Relaxed structures from a DFT study of an adlayer of CO on Co/Si-terminated CoSi(100)

They can include metastable forms and reference structures, such as a clean host or a free molecule. Learned potentials proposed many of the starting structures, and made any amorphous part.

A slab (C16Co48O16Si48), relaxed in rev-vdW-DF2 with the first 48 atoms held:
128
Lattice="12.4992 0 0 -3.1248 9.3744 0 0 0 25" pbc="T T F"
Co 0 2.219 6
Co 6.25 2.219 6
Co 3.125 5.344 6
Co 9.374 5.344 6
Co 0 8.469 6
Co 6.25 8.469 6
Si 0.983 0 6.055
Si 7.232 0 6.055
Si 4.107 3.125 6.055
Si 10.357 3.125 6.055
Si 0.983 6.25 6.055
Si 7.232 6.25 6.055
Si 4.687 0.58 6.874
Si 10.937 0.58 6.874
Co 2.468 1.562 6.929
Co 8.718 1.562 6.929
Si 1.562 3.704 6.874
Si 7.812 3.704 6.874
Co -0.657 4.687 6.929
Co 5.593 4.687 6.929
Si -1.562 6.829 6.874
Si 4.687 6.829 6.874
Co 2.468 7.812 6.929
Co 8.718 7.812 6.929
Co 4.687 2.468 8.21
Co 10.937 2.468 8.21
Co 1.562 5.593 8.21
Co 7.812 5.593 8.21
Co -1.562 8.718 8.21
Co 4.687 8.718 8.21
Si 0.58 1.562 8.264
Si 6.829 1.562 8.264
Si 3.704 4.687 8.264
Si 9.954 4.687 8.264
Si 0.58 7.812 8.264
Si 6.829 7.812 8.264
Co 5.344 0 9.139
Co 11.594 0 9.139
Si 3.125 0.983 9.084
Si 9.374 0.983 9.084
Co 2.219 3.125 9.139
Co 8.469 3.125 9.139
Si 0 4.107 9.084
Si 6.25 4.107 9.084
Co -0.906 6.25 9.139
Co 5.344 6.25 9.139
Si 3.125 7.232 9.084
Si 9.374 7.232 9.084
Co 6.267 2.208 10.403
Si 4.103 3.149 10.441
Co 3.111 5.339 10.441
Co 9.355 5.334 10.442
Co -0.031 8.454 10.45
Co 6.284 8.475 10.437
Si 0.976 0.007 10.5
Si 7.249 0.009 10.463
Co -0.013 2.213 10.466
Si 10.357 3.104 10.499
Si 0.985 6.24 10.501
Si 7.237 6.256 10.486
Si 4.696 0.579 11.228
Si 10.951 0.608 11.316
Si 7.799 3.683 11.27
Si 1.573 3.751 11.309
Co 5.624 4.701 11.321
Si -1.55 6.838 11.286
Si 4.703 6.827 11.26
Co 2.484 7.803 11.334
Co 2.416 1.576 11.423
Co 8.727 1.571 11.415
Co -0.593 4.683 11.368
Co 8.737 7.829 11.408
Co 4.649 2.455 12.502
Si 9.987 4.664 12.591
Co 4.673 8.663 12.572
Si 6.773 1.532 12.718
Si 3.699 4.76 12.699
Si 0.625 7.875 12.661
Si 0.542 1.582 12.769
Si 6.82 7.76 12.751
Co 10.865 2.518 12.856
Co 7.834 5.369 12.85
Co 1.54 5.732 12.876
Co -1.512 8.662 12.88
Si 9.381 7.035 13.434
Si 9.334 0.708 13.486
Si 3.263 0.935 13.474
Si 6.048 3.939 13.467
Co 5.363 6.175 13.516
Co 2.21 9.337 13.484
Co 2.251 3.237 13.64
Si 0.037 3.918 13.609
Si 3.24 7.209 13.604
Co 11.549 0.055 13.736
Co -0.969 6.05 13.67
Co 8.344 2.968 13.784
C 10.128 2.938 14.514
C 0.757 6.33 14.466
C 8.125 4.862 14.59
C -1.285 8.691 14.633
C 8.534 7.817 14.931
C 2.556 1.856 14.983
C 2.658 4.216 15.013
C 5.203 0.265 15.203
C 5.478 3.526 15.221
C 9.104 0.125 15.271
C 11.928 0.756 15.305
C -1.551 5.952 15.33
C 5.607 6.226 15.254
C 7.837 2.413 15.369
C 0.032 3.736 15.63
O 1.025 6.674 15.588
C 3.15 7.262 15.582
O 10.423 3.112 15.665
O 8.202 5.072 15.743
O -1.167 8.616 15.785
O 2.902 4.765 16.003
O 8.274 7.64 16.074
O 2.5 1.8 16.168
O 5.063 0.499 16.326
O 5.106 3.292 16.279
O 5.919 9.038 16.319
O 12.118 1.096 16.389
O -1.806 5.939 16.45
O 5.785 6.219 16.394
O 7.62 2.136 16.465
O 0.353 3.905 16.71
O 3.413 7.565 16.651

A slab (C16Co48O16Si48), relaxed in rev-vdW-DF2 with the first 48 atoms held:
128
Lattice="12.4992 0 0 -3.1248 9.3744 0 0 0 25" pbc="T T F"
Co 0 2.219 6
Co 6.25 2.219 6
Co 3.125 5.344 6
Co 9.374 5.344 6
Co 0 8.469 6
Co 6.25 8.469 6
Si 0.983 0 6.055
Si 7.232 0 6.055
Si 4.107 3.125 6.055
Si 10.357 3.125 6.055
Si 0.983 6.25 6.055
Si 7.232 6.25 6.055
Si 4.687 0.58 6.874
Si 10.937 0.58 6.874
Co 2.468 1.562 6.929
Co 8.718 1.562 6.929
Si 1.562 3.704 6.874
Si 7.812 3.704 6.874
Co -0.657 4.687 6.929
Co 5.593 4.687 6.929
Si -1.562 6.829 6.874
Si 4.687 6.829 6.874
Co 2.468 7.812 6.929
Co 8.718 7.812 6.929
Co 4.687 2.468 8.21
Co 10.937 2.468 8.21
Co 1.562 5.593 8.21
Co 7.812 5.593 8.21
Co -1.562 8.718 8.21
Co 4.687 8.718 8.21
Si 0.58 1.562 8.264
Si 6.829 1.562 8.264
Si 3.704 4.687 8.264
Si 9.954 4.687 8.264
Si 0.58 7.812 8.264
Si 6.829 7.812 8.264
Co 5.344 0 9.139
Co 11.594 0 9.139
Si 3.125 0.983 9.084
Si 9.374 0.983 9.084
Co 2.219 3.125 9.139
Co 8.469 3.125 9.139
Si 0 4.107 9.084
Si 6.25 4.107 9.084
Co -0.906 6.25 9.139
Co 5.344 6.25 9.139
Si 3.125 7.232 9.084
Si 9.374 7.232 9.084
Co -0.018 2.221 10.449
Co 6.237 2.208 10.421
Co 9.359 5.332 10.449
Co -0.007 8.464 10.431
Co 6.274 8.472 10.425
Si 0.977 0.006 10.495
Si 7.237 0.001 10.453
Si 4.098 3.119 10.483
Si 10.356 3.121 10.495
Co 3.104 5.322 10.452
Si 0.993 6.23 10.496
Si 7.247 6.266 10.475
Si 4.681 0.588 11.26
Si 10.941 0.616 11.3
Si 7.82 3.686 11.291
Si 1.566 3.764 11.311
Co 5.66 4.684 11.321
Si -1.55 6.839 11.262
Si 4.689 6.823 11.255
Co 2.43 1.572 11.409
Co 8.74 1.558 11.353
Co -0.575 4.706 11.369
Co 2.455 7.777 11.362
Co 8.711 7.829 11.418
Si 3.749 4.74 12.647
Si 10.017 4.716 12.617
Co 4.661 8.668 12.562
Si 6.802 1.475 12.674
Si 0.513 1.591 12.713
Co 4.672 2.462 12.689
Si 0.62 7.845 12.692
Si 6.81 7.813 12.74
Co -1.53 8.638 12.725
Co 10.845 2.545 12.839
Co 7.934 5.534 12.868
Co 1.619 5.642 13.213
Si 6.259 4.067 13.409
Si 9.297 0.733 13.498
Si 3.22 0.94 13.487
Co 5.364 6.207 13.476
Si 9.458 7.186 13.501
Co 2.195 9.335 13.493
Co 8.381 2.898 13.633
Co 2.185 3.127 13.612
Si -0.031 3.929 13.604
Co 11.53 0.101 13.707
Co -0.92 6.144 13.688
Si 3.256 7.269 13.682
C 10.072 3.016 14.481
C 5.107 3.114 14.537
C -1.046 9.152 14.522
C 2.479 4.68 14.628
C 8.118 5.328 14.607
C 0.699 6.507 14.624
C 8.566 7.965 14.984
C 5.127 0.179 15.225
C 11.868 0.871 15.242
C 2.262 2.325 15.21
C 7.742 2.6 15.24
C 5.523 6.041 15.222
C 8.996 0.16 15.29
C -1.571 6.132 15.331
O 10.344 3.265 15.627
C -0.072 3.873 15.625
O 4.833 2.969 15.675
O 2.862 4.928 15.729
O 0.953 6.898 15.725
C 3.214 7.235 15.718
O -1.2 8.826 15.651
O 8.219 5.222 15.756
O 8.261 7.804 16.119
O 4.923 0.355 16.347
O 12.021 1.274 16.311
O 2.277 2.062 16.332
O 7.431 2.377 16.326
O 5.787 9.102 16.346
O 5.658 5.872 16.356
O -1.845 6.155 16.447
O 0.246 4.129 16.689
O 3.486 7.554 16.778

A slab (C16Co48O16Si48), relaxed in rev-vdW-DF2 with the first 48 atoms held:
128
Lattice="12.4992 0 0 -3.1248 9.3744 0 0 0 25" pbc="T T F"
Co 0 2.219 6
Co 6.25 2.219 6
Co 3.125 5.344 6
Co 9.374 5.344 6
Co 0 8.469 6
Co 6.25 8.469 6
Si 0.983 0 6.055
Si 7.232 0 6.055
Si 4.107 3.125 6.055
Si 10.357 3.125 6.055
Si 0.983 6.25 6.055
Si 7.232 6.25 6.055
Si 4.687 0.58 6.874
Si 10.937 0.58 6.874
Co 2.468 1.562 6.929
Co 8.718 1.562 6.929
Si 1.562 3.704 6.874
Si 7.812 3.704 6.874
Co -0.657 4.687 6.929
Co 5.593 4.687 6.929
Si -1.562 6.829 6.874
Si 4.687 6.829 6.874
Co 2.468 7.812 6.929
Co 8.718 7.812 6.929
Co 4.687 2.468 8.21
Co 10.937 2.468 8.21
Co 1.562 5.593 8.21
Co 7.812 5.593 8.21
Co -1.562 8.718 8.21
Co 4.687 8.718 8.21
Si 0.58 1.562 8.264
Si 6.829 1.562 8.264
Si 3.704 4.687 8.264
Si 9.954 4.687 8.264
Si 0.58 7.812 8.264
Si 6.829 7.812 8.264
Co 5.344 0 9.139
Co 11.594 0 9.139
Si 3.125 0.983 9.084
Si 9.374 0.983 9.084
Co 2.219 3.125 9.139
Co 8.469 3.125 9.139
Si 0 4.107 9.084
Si 6.25 4.107 9.084
Co -0.906 6.25 9.139
Co 5.344 6.25 9.139
Si 3.125 7.232 9.084
Si 9.374 7.232 9.084
Co 6.266 2.212 10.403
Si 4.11 3.142 10.441
Co -0.011 8.458 10.433
Co 6.273 8.474 10.428
Si 0.976 0.002 10.498
Si 7.241 0.005 10.455
Co -0.018 2.22 10.454
Si 10.353 3.118 10.502
Co 3.107 5.328 10.462
Co 9.357 5.331 10.453
Si 0.991 6.229 10.501
Si 7.242 6.26 10.481
Si 4.691 0.576 11.238
Si 10.937 0.614 11.304
Si 7.822 3.688 11.291
Si 1.569 3.767 11.312
Co 5.669 4.702 11.316
Si -1.551 6.83 11.268
Si 4.693 6.818 11.269
Co 2.42 1.58 11.407
Co 8.731 1.563 11.381
Co -0.579 4.699 11.373
Co 2.455 7.777 11.367
Co 8.702 7.822 11.421
Co 4.662 2.47 12.513
Si 9.997 4.704 12.626
Co 4.658 8.668 12.561
Si 6.777 1.518 12.699
Si 0.525 1.587 12.721
Si 3.772 4.699 12.666
Si 6.803 7.791 12.742
Si 0.621 7.856 12.7
Co -1.539 8.629 12.726
Co 10.855 2.538 12.842
Co 7.872 5.447 12.918
Co 1.63 5.631 13.2
Si 9.3 0.718 13.507
Si 3.243 0.968 13.473
Si 6.13 3.933 13.454
Co 5.364 6.198 13.513
Si 9.434 7.141 13.482
Co 2.2 9.364 13.48
Co 2.235 3.131 13.633
Si -0.014 3.923 13.602
Co 11.543 0.082 13.698
Co 8.364 2.885 13.71
Co -0.932 6.132 13.683
Si 3.247 7.275 13.675
C 10.097 3.005 14.486
C -1.022 9.162 14.511
C 2.477 4.702 14.639
C 0.69 6.523 14.589
C 8.07 5.239 14.65
C 8.59 7.938 14.978
C 5.191 0.346 15.187
C 11.923 0.861 15.215
C 2.393 2.343 15.221
C 5.439 3.63 15.177
C 9.074 0.159 15.312
C 7.823 2.53 15.334
C -1.568 6.112 15.33
C 5.575 6.295 15.255
O 10.388 3.253 15.63
C -0.04 3.86 15.615
O -1.159 8.84 15.642
O 2.835 4.978 15.743
O 0.944 6.931 15.688
C 3.132 7.309 15.694
O 8.17 5.19 15.806
O 8.334 7.797 16.126
O 4.999 3.472 16.224
O 5.038 0.624 16.3
O -0.372 1.278 16.271
O 2.484 2.089 16.345
O 7.583 2.289 16.436
O -1.845 6.132 16.445
O 5.747 6.33 16.396
O 5.899 9.152 16.389
O 0.284 4.113 16.679
O 3.393 7.666 16.746

A slab (C17Co48O17Si48), relaxed in rev-vdW-DF2 with the first 48 atoms held:
130
Lattice="12.4992 0 0 -3.1248 9.3744 0 0 0 25" pbc="T T F"
Co 0 2.219 6
Co 6.25 2.219 6
Co 3.125 5.344 6
Co 9.374 5.344 6
Co 0 8.469 6
Co 6.25 8.469 6
Si 0.983 0 6.055
Si 7.232 0 6.055
Si 4.107 3.125 6.055
Si 10.357 3.125 6.055
Si 0.983 6.25 6.055
Si 7.232 6.25 6.055
Si 4.687 0.58 6.874
Si 10.937 0.58 6.874
Co 2.468 1.562 6.929
Co 8.718 1.562 6.929
Si 1.562 3.704 6.874
Si 7.812 3.704 6.874
Co -0.657 4.687 6.929
Co 5.593 4.687 6.929
Si -1.562 6.829 6.874
Si 4.687 6.829 6.874
Co 2.468 7.812 6.929
Co 8.718 7.812 6.929
Co 4.687 2.468 8.21
Co 10.937 2.468 8.21
Co 1.562 5.593 8.21
Co 7.812 5.593 8.21
Co -1.562 8.718 8.21
Co 4.687 8.718 8.21
Si 0.58 1.562 8.264
Si 6.829 1.562 8.264
Si 3.704 4.687 8.264
Si 9.954 4.687 8.264
Si 0.58 7.812 8.264
Si 6.829 7.812 8.264
Co 5.344 0 9.139
Co 11.594 0 9.139
Si 3.125 0.983 9.084
Si 9.374 0.983 9.084
Co 2.219 3.125 9.139
Co 8.469 3.125 9.139
Si 0 4.107 9.084
Si 6.25 4.107 9.084
Co -0.906 6.25 9.139
Co 5.344 6.25 9.139
Si 3.125 7.232 9.084
Si 9.374 7.232 9.084
Co 6.24 2.205 10.419
Co 3.116 5.341 10.43
Co 9.352 5.327 10.439
Co -0.023 8.453 10.444
Co 6.264 8.469 10.444
Si 0.98 0.011 10.485
Co -0.007 2.215 10.451
Si 4.102 3.129 10.478
Si 10.36 3.105 10.489
Si 0.988 6.25 10.488
Si 7.239 6.264 10.472
Si 4.12 9.369 10.482
Si 4.687 0.571 11.251
Si 10.948 0.609 11.308
Si 1.571 3.749 11.286
Si 7.818 3.679 11.28
Co 5.63 4.684 11.342
Si -1.553 6.832 11.271
Si 4.7 6.852 11.266
Co 8.754 1.537 11.389
Co 2.448 1.58 11.395
Co -0.607 4.681 11.358
Co 2.511 7.806 11.362
Co 8.743 7.829 11.393
Si 6.812 1.574 12.648
Si 9.978 4.669 12.599
Si 0.614 7.842 12.643
Si 0.563 1.627 12.714
Co 4.689 2.39 12.671
Si 3.705 4.749 12.663
Si 6.828 7.82 12.727
Co 4.706 8.732 12.728
Co 10.896 2.53 12.825
Co 7.869 5.509 12.813
Co 1.546 5.676 12.784
Co -1.505 8.679 12.832
Si 6.199 4.091 13.447
Si 9.415 7.113 13.443
Si 3.188 0.923 13.471
Co 5.346 6.226 13.487
Si 9.427 0.759 13.615
Co 2.24 3.243 13.631
Si 0.042 3.934 13.602
Co -0.985 6.062 13.645
Si 3.206 7.064 13.6
Co 2.173 9.279 13.622
Co 11.617 0.087 13.664
Co 8.404 2.94 13.655
C 3.907 9.26 14.318
C 0.745 6.26 14.37
C 5.173 2.957 14.521
C 10.123 3.011 14.467
C 8.099 5.347 14.558
C -1.32 8.694 14.591
C 8.537 7.947 14.918
C 2.445 1.835 14.975
C 2.729 4.117 15.053
C 11.998 0.848 15.197
C 5.55 6.209 15.242
C 7.813 2.77 15.307
C -1.548 5.986 15.311
C 1.609 9.358 15.29
O 7.386 0.05 15.493
O 1.045 6.533 15.525
C 9.188 0.417 15.577
O 4.997 2.637 15.648
O 10.42 3.219 15.617
C 0.025 3.783 15.622
C 2.951 7.022 15.611
O 8.21 5.298 15.712
O -1.245 8.596 15.745
O 2.317 1.761 16.15
O 3.035 4.59 16.06
O 8.254 7.794 16.061
O -0.31 1.24 16.261
O 4.483 0.013 16.41
O 7.564 2.704 16.426
O -1.788 5.978 16.434
O 5.698 6.166 16.384
O 9.559 0.443 16.665
O 0.352 3.976 16.697
O 3.227 7.285 16.69

A slab (C17Co48O17Si48), relaxed in rev-vdW-DF2 with the first 48 atoms held:
130
Lattice="12.4992 0 0 -3.1248 9.3744 0 0 0 25" pbc="T T F"
Co 0 2.219 6
Co 6.25 2.219 6
Co 3.125 5.344 6
Co 9.374 5.344 6
Co 0 8.469 6
Co 6.25 8.469 6
Si 0.983 0 6.055
Si 7.232 0 6.055
Si 4.107 3.125 6.055
Si 10.357 3.125 6.055
Si 0.983 6.25 6.055
Si 7.232 6.25 6.055
Si 4.687 0.58 6.874
Si 10.937 0.58 6.874
Co 2.468 1.562 6.929
Co 8.718 1.562 6.929
Si 1.562 3.704 6.874
Si 7.812 3.704 6.874
Co -0.657 4.687 6.929
Co 5.593 4.687 6.929
Si -1.562 6.829 6.874
Si 4.687 6.829 6.874
Co 2.468 7.812 6.929
Co 8.718 7.812 6.929
Co 4.687 2.468 8.21
Co 10.937 2.468 8.21
Co 1.562 5.593 8.21
Co 7.812 5.593 8.21
Co -1.562 8.718 8.21
Co 4.687 8.718 8.21
Si 0.58 1.562 8.264
Si 6.829 1.562 8.264
Si 3.704 4.687 8.264
Si 9.954 4.687 8.264
Si 0.58 7.812 8.264
Si 6.829 7.812 8.264
Co 5.344 0 9.139
Co 11.594 0 9.139
Si 3.125 0.983 9.084
Si 9.374 0.983 9.084
Co 2.219 3.125 9.139
Co 8.469 3.125 9.139
Si 0 4.107 9.084
Si 6.25 4.107 9.084
Co -0.906 6.25 9.139
Co 5.344 6.25 9.139
Si 3.125 7.232 9.084
Si 9.374 7.232 9.084
Co -0.024 2.213 10.446
Co 6.265 2.212 10.401
Si 4.115 3.152 10.432
Co 9.345 5.332 10.444
Co 3.148 5.353 10.404
Si 0.984 0.003 10.497
Si 7.242 0 10.493
Si 10.35 3.106 10.501
Si 0.99 6.264 10.476
Si 7.229 6.262 10.483
Co -0.003 8.447 10.481
Co 6.253 8.474 10.452
Si 1.555 3.715 11.245
Si 4.71 0.576 11.251
Si 10.939 0.613 11.318
Si 7.817 3.687 11.273
Co 5.646 4.71 11.324
Si -1.554 6.833 11.287
Si 4.699 6.848 11.282
Co 8.729 1.543 11.419
Co 2.433 1.583 11.383
Co -0.655 4.688 11.367
Co 2.505 7.818 11.381
Co 8.718 7.828 11.396
Co 4.654 2.467 12.51
Si 9.918 4.654 12.629
Co 1.62 5.541 12.561
Si 0.568 1.644 12.735
Si 6.768 1.644 12.678
Si 3.733 4.697 12.671
Si 6.804 7.793 12.74
Co 10.918 2.548 12.831
Si 0.668 7.847 12.767
Co -1.492 8.703 12.807
Co 4.67 8.717 12.755
Co 7.757 5.411 12.877
Si 3.224 0.966 13.45
Si 9.361 7.065 13.415
Si 6.06 3.965 13.491
Co 5.328 6.197 13.516
Co 5.361 0.043 13.607
Si 9.422 0.746 13.602
Si 0.091 4.033 13.593
Si 3.177 7.004 13.587
Co 11.618 0.075 13.657
Co 8.418 2.906 13.729
Co 2.265 3.222 13.65
Co -1.123 6.039 13.654
C 0.686 6.407 14.025
C 3.928 9.131 14.411
C 10.176 3.004 14.48
C 7.993 5.245 14.618
C -1.274 8.644 14.565
C 8.567 7.91 14.915
C 2.504 1.834 14.976
C 2.727 4.103 15.076
C 12.068 0.846 15.163
C 5.557 3.493 15.242
C 4.857 0.24 15.287
C -1.562 5.962 15.347
C 5.457 6.382 15.271
O 1.102 6.554 15.327
C 7.943 2.621 15.396
C 2.456 6.96 15.437
C 9.386 0.363 15.594
O 10.488 3.202 15.625
C 0.084 3.874 15.607
O 4.292 9.188 15.561
O -1.139 8.571 15.716
O 8.084 5.249 15.776
O 3.003 4.561 16.096
O 8.364 7.769 16.075
O -0.199 1.258 16.213
O 2.413 1.759 16.157
O 5.191 3.192 16.285
O 4.666 0.365 16.413
O 5.595 6.505 16.407
O 7.803 2.477 16.529
O -1.797 5.957 16.472
O 2.89 7.215 16.516
O 9.725 0.341 16.683
O 0.38 4.027 16.696

A slab (C17Co48O17Si48), relaxed in rev-vdW-DF2 with the first 48 atoms held:
130
Lattice="12.4992 0 0 -3.1248 9.3744 0 0 0 25" pbc="T T F"
Co 0 2.219 6
Co 6.25 2.219 6
Co 3.125 5.344 6
Co 9.374 5.344 6
Co 0 8.469 6
Co 6.25 8.469 6
Si 0.983 0 6.055
Si 7.232 0 6.055
Si 4.107 3.125 6.055
Si 10.357 3.125 6.055
Si 0.983 6.25 6.055
Si 7.232 6.25 6.055
Si 4.687 0.58 6.874
Si 10.937 0.58 6.874
Co 2.468 1.562 6.929
Co 8.718 1.562 6.929
Si 1.562 3.704 6.874
Si 7.812 3.704 6.874
Co -0.657 4.687 6.929
Co 5.593 4.687 6.929
Si -1.562 6.829 6.874
Si 4.687 6.829 6.874
Co 2.468 7.812 6.929
Co 8.718 7.812 6.929
Co 4.687 2.468 8.21
Co 10.937 2.468 8.21
Co 1.562 5.593 8.21
Co 7.812 5.593 8.21
Co -1.562 8.718 8.21
Co 4.687 8.718 8.21
Si 0.58 1.562 8.264
Si 6.829 1.562 8.264
Si 3.704 4.687 8.264
Si 9.954 4.687 8.264
Si 0.58 7.812 8.264
Si 6.829 7.812 8.264
Co 5.344 0 9.139
Co 11.594 0 9.139
Si 3.125 0.983 9.084
Si 9.374 0.983 9.084
Co 2.219 3.125 9.139
Co 8.469 3.125 9.139
Si 0 4.107 9.084
Si 6.25 4.107 9.084
Co -0.906 6.25 9.139
Co 5.344 6.25 9.139
Si 3.125 7.232 9.084
Si 9.374 7.232 9.084
Co -0.034 2.223 10.448
Co 6.271 2.191 10.44
Si 4.115 3.134 10.44
Co 9.363 5.33 10.436
Co 0.001 8.459 10.44
Co 6.281 8.487 10.421
Si 0.981 0.002 10.484
Si 7.246 0.009 10.475
Si 10.335 3.105 10.514
Co 3.102 5.338 10.46
Si 0.992 6.248 10.512
Si 7.244 6.26 10.468
Si 4.693 0.573 11.262
Si 10.937 0.614 11.3
Si 7.813 3.7 11.278
Si 1.557 3.774 11.291
Co 5.653 4.711 11.306
Si -1.544 6.821 11.256
Si 4.688 6.819 11.251
Co 2.413 1.588 11.386
Co -0.578 4.697 11.364
Co 2.464 7.801 11.444
Co 8.724 7.827 11.382
Co 8.705 1.556 11.485
Co 4.618 2.458 12.534
Si 3.746 4.693 12.645
Si 9.986 4.696 12.599
Co 4.789 8.639 12.566
Si 0.508 1.62 12.677
Si 6.872 7.739 12.737
Si 0.586 7.873 12.71
Co -1.563 8.602 12.704
Si 6.76 1.623 12.789
Co 7.847 5.449 12.82
Co 10.809 2.534 12.873
Co 1.593 5.641 13.177
Si 9.411 7.088 13.444
Si 3.126 0.972 13.467
Si 6.033 3.987 13.488
Co 5.349 6.201 13.504
Co 11.646 0.046 13.615
Si 9.467 0.675 13.556
Co 2.198 3.136 13.599
Si -0.051 3.923 13.613
Co 5.209 0.008 13.658
Co -0.965 6.112 13.675
Si 3.255 7.212 13.686
Co 8.271 3.11 13.851
C 3.892 9.269 14.075
C 10.062 3.016 14.528
C -1.126 9.136 14.502
C 2.44 4.693 14.6
C 8.106 4.966 14.589
C 0.64 6.499 14.575
C 8.594 7.895 14.933
C 11.954 0.835 15.147
C 2.337 2.334 15.185
C 5.348 3.616 15.209
C 5.615 6.391 15.233
O 7.499 0.039 15.33
C 4.798 0.265 15.34
C -1.604 6.092 15.325
C 8.92 0.318 15.381
C 7.792 2.66 15.488
C -0.064 3.847 15.628
O -1.224 8.801 15.634
O 10.402 3.234 15.664
O 2.798 4.955 15.712
O 8.161 5.243 15.731
O 0.895 6.885 15.683
C 3.039 7.16 15.777
O 8.331 7.785 16.077
O -0.308 1.281 16.18
O 2.412 2.102 16.316
O 4.925 3.44 16.259
O 9.465 0.308 16.436
O -1.869 6.105 16.441
O 5.794 6.489 16.367
O 4.637 0.444 16.465
O 7.572 2.538 16.608
O 0.269 4.107 16.688
O 3.257 7.454 16.856

A slab (C17Co48O17Si48), relaxed in rev-vdW-DF2 with the first 48 atoms held:
130
Lattice="12.4992 0 0 -3.1248 9.3744 0 0 0 25" pbc="T T F"
Co 0 2.219 6
Co 6.25 2.219 6
Co 3.125 5.344 6
Co 9.374 5.344 6
Co 0 8.469 6
Co 6.25 8.469 6
Si 0.983 0 6.055
Si 7.232 0 6.055
Si 4.107 3.125 6.055
Si 10.357 3.125 6.055
Si 0.983 6.25 6.055
Si 7.232 6.25 6.055
Si 4.687 0.58 6.874
Si 10.937 0.58 6.874
Co 2.468 1.562 6.929
Co 8.718 1.562 6.929
Si 1.562 3.704 6.874
Si 7.812 3.704 6.874
Co -0.657 4.687 6.929
Co 5.593 4.687 6.929
Si -1.562 6.829 6.874
Si 4.687 6.829 6.874
Co 2.468 7.812 6.929
Co 8.718 7.812 6.929
Co 4.687 2.468 8.21
Co 10.937 2.468 8.21
Co 1.562 5.593 8.21
Co 7.812 5.593 8.21
Co -1.562 8.718 8.21
Co 4.687 8.718 8.21
Si 0.58 1.562 8.264
Si 6.829 1.562 8.264
Si 3.704 4.687 8.264
Si 9.954 4.687 8.264
Si 0.58 7.812 8.264
Si 6.829 7.812 8.264
Co 5.344 0 9.139
Co 11.594 0 9.139
Si 3.125 0.983 9.084
Si 9.374 0.983 9.084
Co 2.219 3.125 9.139
Co 8.469 3.125 9.139
Si 0 4.107 9.084
Si 6.25 4.107 9.084
Co -0.906 6.25 9.139
Co 5.344 6.25 9.139
Si 3.125 7.232 9.084
Si 9.374 7.232 9.084
Co -0.004 2.224 10.443
Co 6.253 2.204 10.445
Co 3.101 5.339 10.431
Co 9.363 5.335 10.421
Co -0.025 8.457 10.442
Co 6.266 8.473 10.414
Si 0.982 0.017 10.478
Si 7.245 0.008 10.479
Si 4.104 3.124 10.485
Si 10.357 3.116 10.497
Si 0.977 6.242 10.499
Si 7.235 6.26 10.476
Si 4.689 6.836 11.247
Si 4.691 0.578 11.261
Si 10.943 0.597 11.284
Si 7.816 3.699 11.282
Si 1.56 3.753 11.301
Co 5.593 4.68 11.34
Si -1.554 6.818 11.287
Co 8.764 7.816 11.349
Co 2.446 1.592 11.393
Co 8.749 1.555 11.391
Co -0.637 4.67 11.387
Co 2.488 7.815 11.362
Si 0.596 7.843 12.639
Co 4.745 8.677 12.612
Si 0.556 1.589 12.735
Si 6.883 1.589 12.744
Co 4.73 2.399 12.682
Si 9.925 4.705 12.658
Si 3.699 4.761 12.688
Co 7.82 5.559 12.684
Si 6.846 7.807 12.722
Co 10.912 2.482 12.778
Co 1.533 5.703 12.83
Co -1.509 8.674 12.842
Si 9.363 7.226 13.449
Si 3.177 0.94 13.46
Si 6.281 4.145 13.476
Co 5.337 6.209 13.486
Co 8.481 9.352 13.483
Si 9.452 0.729 13.598
Co 8.471 3.086 13.631
Co 2.242 3.242 13.628
Si 0.033 3.904 13.595
Si 3.226 7.136 13.588
Co 2.075 9.259 13.639
Co -0.963 6.056 13.651
C 6.987 0.066 14.088
C 10.159 2.838 14.458
C 5.216 2.945 14.491
C 0.763 6.209 14.452
C 8.311 6.198 14.581
C -1.275 8.551 14.589
C 2.366 1.782 14.955
C 2.713 4.094 15.075
C 11.794 0.082 15.243
C 5.491 6.024 15.231
C 7.903 3.185 15.299
C -1.555 5.859 15.296
C 1.599 9.328 15.327
O 7.404 0.238 15.35
C 8.835 0.435 15.448
O 5.052 2.604 15.615
O 10.524 2.872 15.608
C 0.008 3.613 15.604
O 1.048 6.462 15.596
C 3.102 7.128 15.609
O 8.099 5.929 15.709
O -1.158 8.468 15.739
O 2.142 1.672 16.113
O 2.991 4.578 16.083
O 12.009 0.161 16.369
O 7.652 3.213 16.42
O -1.816 5.746 16.409
O 5.576 5.832 16.365
O 9.317 0.418 16.532
O 1.362 9.369 16.45
O 0.334 3.699 16.693
O 3.356 7.395 16.686
C 4.454 2.883 18.691
O 5.325 2.183 18.879
